Relaxed point defects in La3Zr5N8 (R-3m)

Each is one defect in a periodic cell, named by the atoms that it adds and removes. Nearby atoms may have rearranged, and its site needn't be the most stable one. Unless it was free, the lattice is the bulk crystal's, which may come from another functional.

One N vacancy (La12N31Zr20), relaxed in r2SCAN:
63
Lattice="-6.7353 -3.8886 5.7188 0 7.7772 5.7188 -6.7353 3.8886 -5.7188" pbc="T T T"
Zr -3.387 1.955 -2.864
La -8.428 4.831 -2.845
La -5.055 4.866 -2.847
N -8.344 6.847 -1.267
N -6.734 9.636 -1.267
N -11.729 1.004 -1.233
N -4.965 1.019 -1.245
N -1.75 1.017 -1.246
N -10.102 3.823 -1.233
N -3.36 3.823 -1.238
N -6.736 3.892 -1.158
N -5.117 6.843 -1.244
Zr -3.353 0.024 -0.01
Zr -0.013 0.006 0.022
Zr -11.751 2.896 -0.02
Zr -5.061 2.906 -0.006
Zr -6.722 5.848 -0.004
Zr -3.356 5.826 0.01
Zr -5.058 8.731 -0.004
Zr -8.406 3.007 0.06
N -10.087 1.935 1.142
N -6.725 2.024 1.236
N -3.357 1.957 1.168
N -5.118 4.827 1.25
N -6.749 7.785 1.163
N -8.346 4.824 1.252
La -8.414 0.969 2.829
La -8.41 6.797 2.846
La -6.724 9.718 2.846
La -6.748 -1.949 2.876
La -5.054 0.985 2.876
La -10.109 3.889 2.872
Zr -6.754 3.9 2.855
La -3.374 3.884 2.854
La -11.765 6.827 2.874
La -5.065 6.813 2.871
N -8.358 2.943 4.48
N -5.124 2.952 4.473
N -6.733 5.735 4.474
N -3.363 5.83 4.524
N -6.74 0.003 4.557
N -10.106 5.832 4.561
Zr -8.413 -0.969 5.721
Zr -6.735 1.938 5.721
Zr -3.379 1.953 5.741
Zr -5.064 4.836 5.709
Zr -8.414 4.874 5.713
Zr -1.686 4.862 5.708
Zr -10.175 7.72 5.779
Zr -6.607 7.703 5.816
N -6.741 3.873 6.887
N -3.365 3.983 6.947
N -1.764 6.756 6.947
N -6.739 -1.858 6.976
N -8.347 0.93 6.972
N -5.128 0.933 6.976
N -10.107 3.963 6.968
N -11.718 6.761 6.971
N -8.483 6.756 6.955
N -4.977 6.762 6.956
Zr -3.466 5.89 8.385
Zr -6.731 -0.002 8.535
La -8.418 2.924 8.573
